Relaxed structures: Pnma LaScO3(100) on F-43m GaP(110)

1 cell of LaScO3(100) on 2 of GaP(110), with [001] along [001]; the film is strained by −4.2% and −4.9% in the plane and +4.1% along its normal. The learned potential PET-MAD placed the film on the substrate, for up to three pairs of terminations. DFT then relaxed up to 6 Å on each side of the interface, with the rest of the substrate held and the rest of the film rigid, and the same atoms of each slab alone.

The interface (20 Ga, 14 La, 42 O, 20 P and 14 Sc atoms), relaxed in r2SCAN+rVV10:
110
Lattice="0 5.4344 0 -7.6854 0 0 0 0 53.76" pbc="T T F"
P -3.849 1.202 7.33
P -0.006 1.202 7.33
Ga -5.77 2.338 7.93
Ga -1.927 2.338 7.93
Ga -3.843 0.001 9.38
Ga -0.001 0.001 9.38
P -5.766 4.078 9.465
P -1.924 4.078 9.465
P -3.843 1.336 11.357
P -0.001 1.336 11.357
Ga -5.763 2.704 11.394
Ga -1.92 2.704 11.394
Ga -3.843 0 13.293
Ga 0 0 13.293
P -5.764 4.076 13.293
P -1.921 4.076 13.293
P -3.843 1.359 15.214
P 0 1.359 15.214
Ga -5.764 2.717 15.214
Ga -1.921 2.717 15.214
Ga -3.843 0 17.136
Ga 0 0 17.136
P -5.764 4.076 17.136
P -1.921 4.076 17.136
P -3.843 1.359 19.057
P 0 1.359 19.057
Ga -5.764 2.717 19.057
Ga -1.921 2.717 19.057
P -5.762 4.058 20.993
P -1.92 4.083 20.97
Ga -7.673 5.43 20.976
Ga -3.852 5.43 20.976
P -3.838 1.37 22.892
P 0 1.369 22.892
Ga -1.919 2.728 22.888
Ga -5.762 2.747 22.963
Ga -3.715 5.339 24.704
Ga -0.116 5.34 24.706
P -1.917 3.844 24.919
P -5.76 4.077 24.921
O -3.629 0.844 26.411
O -0.177 0.844 26.413
La -5.742 1.85 27.057
Sc -3.785 4.631 27.684
Sc -0.008 4.631 27.685
La -1.9 1.859 27.811
O -1.897 4.154 27.902
O -5.74 5.118 27.896
O -7.254 2.858 28.639
O -4.227 2.859 28.638
O -3.522 0.205 29.41
O -0.271 0.204 29.411
La -5.74 4.548 30.242
O -1.897 2.38 30.277
Sc -7.657 1.893 30.529
Sc -3.822 1.893 30.53
O -5.74 1.375 30.803
La -1.897 4.664 30.884
O -7.305 3.539 31.749
O -4.175 3.539 31.749
O -3.43 0.823 32.337
O -0.361 0.824 32.337
La -5.74 1.965 33.191
O -1.899 4.056 33.331
Sc -7.66 4.605 33.551
Sc -3.818 4.605 33.552
O -5.738 5.149 33.773
La -1.895 1.808 33.909
O -7.271 2.948 34.757
O -4.2 2.948 34.758
O -3.432 0.231 35.355
O -0.362 0.232 35.353
La -5.737 4.523 36.206
O -1.895 2.432 36.34
Sc -7.659 1.887 36.56
Sc -3.817 1.887 36.562
O -5.741 1.338 36.782
La -1.897 4.684 36.922
O -7.272 3.541 37.776
O -4.207 3.541 37.776
O -3.43 0.823 38.361
O -0.361 0.824 38.361
La -5.74 1.965 39.214
O -1.899 4.056 39.355
Sc -7.66 4.605 39.574
Sc -3.818 4.605 39.575
O -5.738 5.149 39.797
La -1.895 1.808 39.932
O -7.271 2.948 40.781
O -4.2 2.948 40.782
O -3.432 0.231 41.379
O -0.362 0.232 41.377
La -5.738 4.526 42.212
O -1.896 2.444 42.347
Sc -7.666 1.875 42.595
Sc -3.812 1.875 42.596
O -5.739 1.347 42.806
La -1.897 4.721 42.934
O -7.342 3.561 43.777
O -4.133 3.56 43.78
O -3.426 0.745 44.324
O -0.365 0.745 44.323
La -5.74 1.853 45.283
Sc -7.607 4.445 45.58
Sc -3.872 4.446 45.583
La -1.898 1.715 46.003
O -5.739 5.084 45.965
O -1.897 4.671 46.073
O -7.557 2.654 46.467
O -3.926 2.656 46.47

The strained slab of Pnma LaScO3(100) alone (14 La, 42 O and 14 Sc atoms), relaxed in r2SCAN+rVV10:
70
Lattice="0 5.4344 0 -7.6854 0 0 0 0 33.6" pbc="T T F"
O -3.709 1.115 6.881
O -0.077 1.115 6.881
La -5.736 2.043 7.359
O -1.893 4.124 7.375
O -5.736 4.583 7.365
Sc -3.75 4.761 7.765
Sc -0.036 4.761 7.765
La -1.893 1.923 8.079
O -7.286 3.03 9.022
O -4.185 3.03 9.022
O -3.505 0.221 9.57
O -0.282 0.221 9.57
La -5.736 4.484 10.396
O -1.893 2.415 10.568
Sc -7.65 1.9 10.758
Sc -3.821 1.9 10.759
O -5.736 1.335 10.98
La -1.893 4.686 11.151
O -7.266 3.54 11.991
O -4.207 3.54 11.99
O -3.426 0.816 12.569
O -0.358 0.817 12.569
La -5.736 1.958 13.423
O -1.895 4.049 13.564
Sc -7.657 4.598 13.783
Sc -3.815 4.598 13.784
O -5.735 5.143 14.005
La -1.891 1.801 14.141
O -7.267 2.941 14.989
O -4.196 2.941 14.991
O -3.428 0.224 15.588
O -0.359 0.226 15.585
La -5.734 4.516 16.439
O -1.891 2.425 16.573
Sc -7.655 1.88 16.792
Sc -3.814 1.88 16.794
O -5.737 1.331 17.014
La -1.893 4.677 17.154
O -7.269 3.534 18.009
O -4.203 3.534 18.008
O -3.426 0.816 18.593
O -0.358 0.817 18.593
La -5.736 1.958 19.446
O -1.895 4.049 19.587
Sc -7.657 4.598 19.807
Sc -3.815 4.598 19.808
O -5.735 5.143 20.029
La -1.891 1.801 20.165
O -7.267 2.941 21.013
O -4.196 2.941 21.014
O -3.428 0.224 21.611
O -0.359 0.226 21.609
La -5.734 4.519 22.445
O -1.892 2.437 22.579
Sc -7.663 1.868 22.828
Sc -3.809 1.869 22.828
O -5.736 1.34 23.038
La -1.893 4.714 23.166
O -7.338 3.554 24.009
O -4.129 3.553 24.012
O -3.422 0.739 24.556
O -0.361 0.739 24.556
La -5.736 1.847 25.515
Sc -7.603 4.438 25.813
Sc -3.868 4.439 25.816
La -1.894 1.708 26.235
O -5.736 5.077 26.197
O -1.893 4.664 26.305
O -7.553 2.647 26.699
O -3.922 2.649 26.702
